Relaxed structures: Fm-3m Pt(111) on P4/mcc TaTe4(110)

20 cells of Pt(111) on 2 of TaTe4(110), with [2-1-1] along [1-10]; the film is strained by −1.3% and −3.9% in the plane and +3.6% along its normal. The learned potential PET-MAD placed the film on the substrate, for up to three pairs of terminations. DFT then relaxed up to 6 Å on each side of the interface, with the rest of the substrate held and the rest of the film rigid, and the same atoms of each slab alone.

The interface (Pt120Ta12Te48), relaxed in r2SCAN+rVV10:
180
Lattice="0 9.2654 0 -13.7314 0 0 0 0 40.32" pbc="T T F"
Te -10.298 0.589 6.64
Te -3.433 0.589 6.64
Te -6.868 8.676 6.648
Te -0.003 8.676 6.648
Te -6.865 1.976 7.623
Te 0.001 1.976 7.623
Te -10.302 7.295 7.628
Te -3.436 7.295 7.628
Ta -8.579 -0.001 8.865
Ta -1.713 -0.001 8.865
Ta -12.013 9.264 8.865
Ta -5.147 9.264 8.865
Te -10.299 2.22 9.555
Te -3.433 2.22 9.555
Te -6.865 7.04 9.56
Te 0.001 7.04 9.56
Te -6.869 0.847 11.033
Te -0.003 0.847 11.033
Te -10.3 8.413 11.034
Te -3.434 8.413 11.034
Te -6.868 3.736 11.099
Te -0.002 3.736 11.099
Te -10.3 5.53 11.097
Te -3.434 5.53 11.097
Te -10.299 2.474 12.458
Te -3.433 2.474 12.458
Te -6.866 6.792 12.458
Te 0 6.792 12.458
Ta -12.015 4.633 13.303
Ta -8.582 4.633 13.303
Ta -5.149 4.633 13.303
Ta -1.716 4.633 13.303
Te -6.866 2.474 14.148
Te 0 2.474 14.148
Te -10.299 6.792 14.148
Te -3.433 6.792 14.148
Te -10.295 3.769 15.451
Te -3.435 3.783 15.46
Te -13.729 5.487 15.461
Te -6.866 5.498 15.451
Te -10.252 0.826 15.793
Te -3.476 0.853 15.802
Te -13.69 8.415 15.805
Te -6.883 8.441 15.805
Te -13.689 2.158 17.121
Te -6.918 2.289 17.112
Te -10.222 6.977 17.114
Te -3.477 7.101 17.123
Ta -8.565 0.002 17.93
Ta -1.736 0.001 17.89
Ta -5.259 0.057 17.942
Ta -11.877 9.216 17.915
Te -3.377 2.185 19.034
Te -0.057 7.089 19.034
Te -10.444 2.152 19.068
Te -6.703 7.126 19.083
Te -13.707 0.885 19.899
Te -6.965 1.238 19.927
Te -10.214 8.063 19.912
Te -3.424 8.375 19.929
Pt -11.26 2.328 21.621
Pt -5.943 6.921 21.647
Pt -3.114 2.343 21.674
Pt -1.726 4.634 21.71
Pt -0.319 6.912 21.676
Pt -12.69 4.619 21.793
Pt -4.498 4.632 21.793
Pt -0.356 2.389 21.915
Pt -9.957 4.608 21.929
Pt -7.231 4.633 21.937
Pt -3.122 6.846 21.929
Pt -8.576 2.348 22.011
Pt -5.816 2.371 22.031
Pt -11.343 6.88 22.01
Pt -8.62 6.898 22.007
Pt -4.474 0.008 22.133
Pt -12.716 9.248 22.13
Pt -7.219 9.209 22.139
Pt -1.724 9.256 22.103
Pt -9.973 0.022 22.159
Pt -0.343 5.367 24.134
Pt -12.674 3.06 24.184
Pt -4.435 3.074 24.249
Pt -1.714 3.069 24.163
Pt -5.813 5.374 24.21
Pt -3.067 5.362 24.186
Pt -9.965 3.049 24.301
Pt -11.344 5.36 24.3
Pt -8.588 5.356 24.349
Pt -12.718 7.672 24.346
Pt -7.191 7.667 24.336
Pt -4.461 7.662 24.323
Pt -1.708 7.664 24.314
Pt -8.574 0.745 24.417
Pt -11.351 0.755 24.382
Pt -5.801 0.752 24.412
Pt -3.069 0.761 24.399
Pt -0.361 0.764 24.409
Pt -7.2 3.071 24.389
Pt -9.955 7.672 24.419
Pt -11.339 3.821 26.623
Pt -3.064 3.825 26.578
Pt -0.339 3.826 26.581
Pt -12.714 6.122 26.629
Pt -7.179 6.124 26.64
Pt -4.433 6.124 26.603
Pt -1.701 6.122 26.591
Pt -12.701 1.528 26.668
Pt -9.954 1.514 26.673
Pt -7.192 1.515 26.697
Pt -4.441 1.523 26.687
Pt -1.706 1.53 26.687
Pt -8.576 3.825 26.685
Pt -5.804 3.833 26.657
Pt -9.958 6.126 26.679
Pt -8.565 8.444 26.702
Pt -5.814 8.442 26.677
Pt -3.075 8.445 26.687
Pt -11.333 8.452 26.701
Pt -0.342 8.45 26.684
Pt -11.316 2.285 28.991
Pt -8.57 2.285 28.991
Pt -5.824 2.285 28.991
Pt -3.078 2.285 28.991
Pt -0.331 2.285 28.991
Pt -12.69 4.601 28.991
Pt -9.943 4.601 28.991
Pt -7.197 4.601 28.991
Pt -4.451 4.601 28.991
Pt -1.704 4.601 28.991
Pt -11.316 6.918 28.991
Pt -8.57 6.918 28.991
Pt -5.824 6.918 28.991
Pt -3.078 6.918 28.991
Pt -0.331 6.918 28.991
Pt -12.69 9.234 28.991
Pt -9.943 9.234 28.991
Pt -7.197 9.234 28.991
Pt -4.451 9.234 28.991
Pt -1.704 9.234 28.991
Pt -11.315 0.742 31.329
Pt -8.569 0.742 31.329
Pt -5.822 0.742 31.329
Pt -3.076 0.742 31.329
Pt -0.33 0.742 31.329
Pt -12.688 3.059 31.329
Pt -9.942 3.059 31.329
Pt -7.196 3.059 31.329
Pt -4.449 3.059 31.329
Pt -1.703 3.059 31.329
Pt -11.315 5.375 31.329
Pt -8.569 5.375 31.329
Pt -5.822 5.375 31.329
Pt -3.076 5.375 31.329
Pt -0.33 5.375 31.329
Pt -12.688 7.691 31.329
Pt -9.942 7.691 31.329
Pt -7.196 7.691 31.329
Pt -4.449 7.691 31.329
Pt -1.703 7.691 31.329
Pt -12.689 1.522 33.71
Pt -9.942 1.522 33.71
Pt -7.196 1.522 33.71
Pt -4.45 1.522 33.71
Pt -1.703 1.522 33.71
Pt -11.315 3.838 33.71
Pt -8.569 3.838 33.71
Pt -5.823 3.838 33.71
Pt -3.077 3.838 33.71
Pt -0.33 3.838 33.71
Pt -12.689 6.155 33.71
Pt -9.942 6.155 33.71
Pt -7.196 6.155 33.71
Pt -4.45 6.155 33.71
Pt -1.703 6.155 33.71
Pt -11.315 8.471 33.71
Pt -8.569 8.471 33.71
Pt -5.823 8.471 33.71
Pt -3.077 8.471 33.71
Pt -0.33 8.471 33.71

The strained slab of Fm-3m Pt(111) alone (Pt120), relaxed in r2SCAN+rVV10:
120
Lattice="0 9.2654 0 -13.7314 0 0 0 0 25.6" pbc="T T F"
Pt -11.432 2.286 6.964
Pt -8.686 2.286 6.964
Pt -5.94 2.286 6.965
Pt -3.193 2.286 6.965
Pt -0.447 2.286 6.965
Pt -12.805 4.603 6.964
Pt -10.059 4.603 6.964
Pt -7.313 4.603 6.965
Pt -4.566 4.603 6.965
Pt -1.82 4.603 6.965
Pt -11.432 6.919 6.964
Pt -8.686 6.919 6.965
Pt -5.94 6.919 6.965
Pt -3.193 6.919 6.965
Pt -0.447 6.919 6.965
Pt -12.805 9.235 6.964
Pt -10.059 9.235 6.963
Pt -7.313 9.236 6.964
Pt -4.566 9.236 6.964
Pt -1.82 9.236 6.964
Pt -11.38 0.733 9.31
Pt -8.634 0.733 9.31
Pt -5.888 0.733 9.31
Pt -3.142 0.733 9.31
Pt -0.395 0.733 9.31
Pt -12.753 3.049 9.31
Pt -10.007 3.049 9.31
Pt -7.261 3.049 9.31
Pt -4.515 3.049 9.311
Pt -1.768 3.049 9.311
Pt -11.38 5.366 9.31
Pt -8.634 5.365 9.31
Pt -5.888 5.365 9.311
Pt -3.141 5.365 9.311
Pt -0.395 5.365 9.311
Pt -12.753 7.682 9.31
Pt -10.007 7.682 9.31
Pt -7.261 7.682 9.31
Pt -4.515 7.682 9.31
Pt -1.768 7.682 9.31
Pt -12.702 1.484 11.638
Pt -9.956 1.484 11.638
Pt -7.21 1.484 11.638
Pt -4.463 1.484 11.638
Pt -1.717 1.484 11.638
Pt -11.329 3.8 11.638
Pt -8.583 3.8 11.639
Pt -5.836 3.8 11.639
Pt -3.09 3.8 11.639
Pt -0.344 3.8 11.639
Pt -12.702 6.117 11.638
Pt -9.956 6.117 11.638
Pt -7.21 6.117 11.639
Pt -4.463 6.117 11.639
Pt -1.717 6.117 11.639
Pt -11.329 8.433 11.638
Pt -8.583 8.433 11.638
Pt -5.836 8.433 11.638
Pt -3.09 8.433 11.638
Pt -0.344 8.433 11.638
Pt -11.298 2.255 13.966
Pt -8.551 2.255 13.966
Pt -5.805 2.255 13.966
Pt -3.059 2.255 13.966
Pt -0.312 2.255 13.966
Pt -12.671 4.571 13.966
Pt -9.925 4.571 13.966
Pt -7.178 4.571 13.966
Pt -4.432 4.571 13.966
Pt -1.686 4.571 13.966
Pt -11.298 6.888 13.966
Pt -8.551 6.888 13.966
Pt -5.805 6.888 13.966
Pt -3.059 6.888 13.966
Pt -0.312 6.888 13.966
Pt -12.671 9.204 13.966
Pt -9.925 9.204 13.966
Pt -7.178 9.204 13.966
Pt -4.432 9.204 13.966
Pt -1.686 9.204 13.966
Pt -11.296 0.712 16.303
Pt -8.55 0.712 16.303
Pt -5.804 0.712 16.303
Pt -3.057 0.712 16.303
Pt -0.311 0.712 16.303
Pt -12.669 3.029 16.303
Pt -9.923 3.029 16.303
Pt -7.177 3.029 16.303
Pt -4.431 3.029 16.303
Pt -1.684 3.029 16.303
Pt -11.296 5.345 16.303
Pt -8.55 5.345 16.303
Pt -5.804 5.345 16.303
Pt -3.057 5.345 16.303
Pt -0.311 5.345 16.303
Pt -12.669 7.661 16.303
Pt -9.923 7.661 16.303
Pt -7.177 7.661 16.303
Pt -4.431 7.661 16.303
Pt -1.684 7.661 16.303
Pt -12.67 1.492 18.685
Pt -9.924 1.492 18.685
Pt -7.177 1.492 18.685
Pt -4.431 1.492 18.685
Pt -1.685 1.492 18.685
Pt -11.297 3.809 18.685
Pt -8.55 3.809 18.685
Pt -5.804 3.809 18.685
Pt -3.058 3.809 18.685
Pt -0.312 3.809 18.685
Pt -12.67 6.125 18.685
Pt -9.924 6.125 18.685
Pt -7.177 6.125 18.685
Pt -4.431 6.125 18.685
Pt -1.685 6.125 18.685
Pt -11.297 8.441 18.685
Pt -8.55 8.441 18.685
Pt -5.804 8.441 18.685
Pt -3.058 8.441 18.685
Pt -0.312 8.441 18.685
